Relaxed surfaces of Rb3InO3 (P21/c)

Miller indices refer to the conventional cell with roughly a = 7.8 Å, b = 7.1 Å, c = 11.4 Å, beta = 93.6°. A slab's termination, or an adsorbate's site, needn't be the most stable one. Unless it was free, the lattice is the bulk crystal's, which may come from another functional.

A (100) slab (8 In, 24 O and 24 Rb atoms), relaxed in r2SCAN:
56
Lattice="7.1001 0 0 0 11.3674 0 0 0 29.3243" pbc="T T F"
Rb 1.318 3.222 7.964
Rb 2.232 8.906 7.964
Rb 4.684 4.765 8.105
Rb 5.967 10.449 8.105
O 3.814 2.334 8.697
O 6.836 8.018 8.697
O 1.007 0.435 8.974
O 2.543 6.119 8.974
In 2.909 0.769 9.621
In 0.641 6.453 9.621
O 6.748 4.595 9.919
O 3.902 10.278 9.919
Rb 6.159 1.827 10.475
Rb 4.491 7.511 10.475
Rb 2.682 3.952 11.21
Rb 0.868 9.635 11.21
O 3.239 1.162 11.704
O 0.311 6.846 11.704
In 6.461 4.988 12.028
In 4.189 10.672 12.028
O 4.595 5.328 12.772
O 6.055 11.012 12.772
O 0.379 3.559 13.046
O 3.171 9.243 13.046
Rb 1.206 1.02 13.555
Rb 2.344 6.704 13.555
Rb 4.876 2.395 13.722
Rb 5.774 8.079 13.722
Rb 1.326 3.844 15.602
Rb 2.224 9.528 15.602
Rb 4.756 5.219 15.77
Rb 5.894 10.903 15.77
O 3.929 2.68 16.278
O 6.721 8.364 16.278
O 1.045 0.911 16.552
O 2.505 6.595 16.552
In 2.911 1.251 17.296
In 0.639 6.935 17.296
O 6.789 5.077 17.62
O 3.861 10.761 17.62
Rb 6.232 2.288 18.115
Rb 4.418 7.971 18.115
Rb 2.609 4.412 18.849
Rb 0.941 10.096 18.849
O 3.198 1.645 19.405
O 0.352 7.328 19.405
In 6.459 5.47 19.704
In 4.192 11.154 19.704
O 6.093 0.12 20.35
O 4.557 5.804 20.35
O 0.264 3.905 20.628
O 3.286 9.589 20.628
Rb 1.133 1.474 21.219
Rb 2.417 7.158 21.219
Rb 4.868 3.017 21.361
Rb 5.782 8.701 21.361

A (001) slab (4 In, 12 O and 12 Rb atoms), relaxed in r2SCAN with the first 12 atoms held:
28
Lattice="7.1001 0 0 0 7.7354 0 0 0 25.9697" pbc="T T F"
In 4.172 1.186 10.923
Rb 5.87 4.903 10.992
O 3.88 6.828 11.263
Rb 0.884 0.294 11.915
Rb 2.184 4.717 12.329
O 3.12 2.176 12.351
Rb 5.734 2.61 13.641
O 6.67 5.151 13.619
Rb 4.434 7.033 14.055
O 0.33 0.499 14.707
Rb 2.319 2.424 14.978
In 0.622 6.141 15.047
Rb 4.749 2.849 7.909
O 4.298 5.309 8.421
Rb 6.291 7.185 8.478
O 3.127 0.887 9.062
Rb 1.311 2.958 9.408
In 2.955 6.5 9.355
O 1.102 5.769 9.81
O 6.041 1.874 10.409
O 2.491 5.453 15.561
O 4.652 1.558 16.16
In 6.505 0.827 16.614
Rb 4.861 4.369 16.562
O 6.677 6.44 16.907
Rb 2.741 0.143 17.492
O 0.748 2.018 17.549
Rb 1.199 4.478 18.061

A (10-2) slab (12 In, 36 O and 36 Rb atoms), relaxed in r2SCAN with the first 32 atoms held:
84
Lattice="7.1001 0 0 0 18.5283 0 0 0 30.1653" pbc="T T F"
Rb 5.87 1.899 12.684
Rb 1.231 4.567 12.748
Rb 4.781 11.164 12.684
Rb 2.319 13.831 12.748
O 3.88 0.211 13.648
O 6.77 9.475 13.648
Rb 4.916 5.238 13.919
Rb 2.666 8.126 13.867
Rb 5.734 14.502 13.919
Rb 0.884 17.39 13.867
O 1.05 1.974 14.272
O 2.5 11.239 14.272
O 0.43 6.371 14.674
O 3.12 15.635 14.674
In 2.928 1.585 14.968
In 0.622 10.849 14.968
In 6.478 8.028 15.197
In 4.172 17.292 15.197
O 3.98 3.242 15.491
O 6.67 12.506 15.491
O 4.6 7.638 15.893
O 6.05 16.902 15.893
Rb 1.366 4.375 16.246
Rb 2.184 13.639 16.246
Rb 6.217 1.486 16.298
Rb 4.434 10.751 16.298
O 3.22 0.137 16.517
O 0.33 9.402 16.517
Rb 4.781 5.046 17.417
Rb 5.87 14.31 17.417
Rb 2.319 7.713 17.482
Rb 1.231 16.977 17.482
Rb 6.085 8.204 8.339
Rb 4.565 17.468 8.339
O 4.203 6.413 8.956
O 6.448 15.677 8.956
Rb 5.615 2.339 9.19
Rb 1.238 5.115 9.192
Rb 5.035 11.603 9.19
Rb 2.312 14.379 9.192
O 1.158 7.945 9.806
O 2.393 17.209 9.806
O 3.187 3.352 10.163
In 3.141 7.78 10.178
O 0.363 12.616 10.163
In 0.409 17.044 10.178
O 6.34 0.163 10.451
In 4.35 4.982 10.497
O 4.31 9.427 10.451
In 6.3 14.247 10.497
O 6.24 4.42 11.042
O 4.411 13.684 11.042
Rb 2.167 1.224 11.309
Rb 1.384 10.489 11.309
Rb 6.334 7.559 11.721
Rb 4.316 16.823 11.721
O 3.449 6.388 11.812
O 0.101 15.652 11.812
Rb 2.784 2.054 18.444
O 6.999 3.225 18.354
Rb 0.766 11.318 18.444
O 3.651 12.489 18.354
Rb 5.717 8.388 18.856
Rb 4.934 17.652 18.856
O 2.69 5.192 19.124
O 0.861 14.457 19.124
O 0.76 0.185 19.714
In 0.8 4.63 19.669
O 2.79 9.45 19.714
In 2.75 13.894 19.669
In 6.691 1.833 19.987
O 6.737 6.261 20.003
In 3.959 11.097 19.987
O 3.913 15.525 20.003
O 4.708 1.668 20.359
O 5.943 10.932 20.359
Rb 4.788 4.498 20.973
Rb 2.065 7.274 20.975
Rb 5.862 13.762 20.973
Rb 1.485 16.538 20.975
O 0.653 3.2 21.209
O 2.898 12.464 21.209
Rb 2.535 1.409 21.826
Rb 1.015 10.673 21.826

A (10-1) slab (8 In, 24 O and 24 Rb atoms), relaxed in r2SCAN with the first 30 atoms held:
56
Lattice="7.1001 0 0 0 13.2824 0 0 0 31.5175" pbc="T T F"
O 6.05 7.86 12.206
O 2.5 1.99 12.709
O 6.77 0.12 12.754
O 6.67 3.609 13.397
Rb 2.666 12.22 13.44
In 0.622 1.874 13.498
Rb 2.184 4.936 13.698
Rb 1.231 8.496 13.663
Rb 4.916 9.54 14.518
Rb 5.87 5.981 14.553
In 6.478 12.602 14.718
Rb 4.434 2.256 14.776
O 0.43 10.868 14.819
O 0.33 1.074 15.462
O 4.6 12.486 15.507
O 1.05 6.617 16.01
O 3.88 4.747 16.056
Rb 0.884 3.564 16.742
O 3.98 8.235 16.698
In 2.928 6.501 16.8
Rb 1.366 9.563 16.999
Rb 2.319 13.123 16.964
Rb 5.734 0.884 17.82
Rb 4.781 10.607 17.855
In 4.172 3.946 18.019
O 3.12 2.212 18.121
Rb 6.217 6.883 18.078
O 6.05 3.83 18.809
O 3.22 5.7 18.763
O 2.5 11.243 19.312
Rb 5.794 10.919 8.308
O 4.163 9.093 9.499
O 0.987 10.824 9.744
O 4.003 12.429 10.086
Rb 0.974 7.88 10.18
In 2.963 10.676 10.204
Rb 1.417 0.34 10.356
Rb 4.734 1.329 11.343
Rb 5.417 5.039 11.392
In 4.197 8.123 11.378
O 3.033 6.485 11.651
Rb 6.198 10.909 11.686
O 3.246 9.85 12.177
O 6.796 9.253 19.341
Rb 2.648 8.194 19.831
O 6.583 12.618 19.866
Rb 1.867 0.781 20.125
In 0.647 10.98 20.14
Rb 1.184 4.492 20.175
Rb 4.967 5.48 21.162
In 6.513 8.427 21.313
Rb 4.524 11.223 21.337
O 0.453 6.674 21.431
O 4.537 8.279 21.773
O 0.613 10.01 22.018
Rb 2.244 8.184 23.21
